Relaxed surfaces of Gd3MgO5H (Cmc21)

Miller indices refer to the conventional cell with roughly a = 9.1 Å, b = 11.0 Å, c = 5.6 Å. A slab's termination, or an adsorbate's site, needn't be the most stable one. Unless it was free, the lattice is the bulk crystal's, which may come from another functional.

A (221) slab (24 Gd, 8 H, 8 Mg and 40 O atoms, net moment 56 μB), relaxed in r2SCAN with the first 34 atoms held:
80
Lattice="7.2247 0 0 1.4744 13.1986 0 0 0 26.9639" pbc="T T F"
H 4.058 7.878 11.217
O 1.183 7.285 11.441
O 7.516 10.434 11.678
Mg 6.024 11.675 11.735
O 0.776 0.34 11.827
Gd 4.506 5.085 11.879
Gd 6.561 8.333 11.961
Gd 6.319 1.912 12.211
H 4.641 10.484 12.31
Gd 2.138 11.351 12.405
Gd 2.718 1.399 12.487
Gd 0.906 5.054 12.46
Mg 2.675 7.864 12.54
O 4.682 0.157 12.673
O 4.249 3.121 12.803
O 6.155 6.261 12.896
O 1.069 2.82 13.118
O 2.975 6.103 13.302
O 2.542 9.429 13.661
O 6.449 8.741 14.187
H 4.058 12.582 14.203
O 8.408 11.989 14.427
O 6.042 1.94 14.664
Mg 4.549 3.181 14.72
O 0.776 5.044 14.812
Gd 4.506 9.79 14.864
Gd 6.561 13.037 14.947
Gd 6.319 6.616 15.197
H 3.166 1.99 15.296
Gd 0.664 2.856 15.391
Gd 8.131 9.758 15.446
Gd 2.718 6.104 15.473
Mg 2.675 12.569 15.526
O 4.682 4.862 15.659
O 4.045 12.478 8.127
H 4.397 3.105 8.362
O 7.899 12.42 8.357
O 1.146 2.614 8.589
O 7.343 5.883 8.737
H 4.26 6.291 8.743
O 2.27 8.896 8.746
Gd 4.503 0.295 8.849
Mg 5.886 7.095 8.78
Gd 6.612 3.62 9.04
Gd 4.102 10.475 8.995
Gd 7.846 10.439 9.327
Gd 0.914 0.372 9.363
Mg 2.779 3.16 9.447
Gd 2.016 6.807 9.392
O 6.121 8.8 9.564
O 5.815 11.597 9.893
O 6.131 1.583 9.971
O 2.561 11.276 10.248
O 3.016 1.413 10.34
O 2.617 4.802 10.614
O 6.464 4.086 11.218
O 4.298 7.772 15.909
O 6.194 10.912 15.92
O 1.004 7.496 16.189
O 2.931 10.798 16.311
O 1.062 0.933 16.677
O 4.933 0.242 17.141
O 7.02 3.716 17.373
H 2.636 4.417 17.395
Gd 5.083 4.495 17.849
Mg 4.511 7.926 17.874
O 8.007 9.648 17.963
Gd 3.028 1.209 18.069
O 5.998 6.623 18.09
Gd 6.276 11.341 18.166
Gd 7.934 7.621 18.28
Gd 6.662 1.196 18.378
Mg 1.306 3.821 18.495
H 2.887 6.881 18.475
Gd 2.807 10.974 18.509
O 4.641 9.647 18.627
O 4.749 2.575 18.737
O 4.395 12.436 18.841
O 8.211 12.293 18.996
O 1.362 2.154 19.27

A (021) slab (18 Gd, 6 H, 6 Mg and 30 O atoms, net moment 42 μB), relaxed in r2SCAN with the first 22 atoms held:
60
Lattice="9.1153 0 0 -4.5576 7.9037 0 0 0 26.5504" pbc="T T F"
H 0 4.883 10.957
Mg 4.558 1.232 11.642
O -3.095 6.919 12.204
O 3.095 6.919 12.204
Gd 4.558 5.074 12.272
H 0 7.38 12.403
O -1.421 2.806 12.485
O 1.421 2.806 12.485
Gd 0 0.79 12.602
Mg 0 4.111 12.708
O 4.558 2.708 12.884
O 0 5.344 14.192
Gd -1.877 6.726 14.157
Gd 1.877 6.726 14.157
Gd 2.681 2.664 14.266
Gd 6.435 2.664 14.266
O 3.137 4.944 14.287
O 5.978 4.944 14.287
O 1.463 0.711 14.447
O 7.653 0.711 14.447
H 4.558 0.907 14.909
Mg 4.558 5.16 15.594
Mg 1.08 5.632 7.931
O 3.176 2.9 8.293
O 5.979 2.894 8.335
H 0.541 3.962 8.311
O 2.73 6.588 8.416
Gd 4.563 1.231 8.527
O -3.464 6.708 8.597
Gd 4.561 4.664 8.739
Mg 4.187 7.875 8.75
O -0.09 6.818 8.855
O -0.066 1.433 9.983
Gd 1.836 2.795 10.097
Gd 7.23 2.804 10.19
Gd -2.018 6.67 10.194
O 3.148 1.026 10.331
O 5.986 0.975 10.365
O 3.048 4.702 10.491
O 5.986 4.663 10.496
Gd 1.736 6.587 10.548
O -1.466 2.957 16.159
O 1.467 2.959 16.161
H 4.555 3.421 16.239
Gd 0.004 1.127 16.313
O -1.408 6.757 16.416
O 1.417 6.759 16.408
Mg 4.56 0.193 16.68
Gd 0.001 4.798 16.726
O 4.561 6.651 16.761
O 4.56 1.602 17.996
Gd 2.62 2.732 18.038
Gd 6.5 2.73 18.039
O 1.518 0.9 18.143
O 7.602 0.899 18.143
Gd 2.78 6.606 18.148
Gd -2.774 6.606 18.15
O 1.64 4.718 18.348
O -1.637 4.715 18.35
H 4.559 5.393 19.122
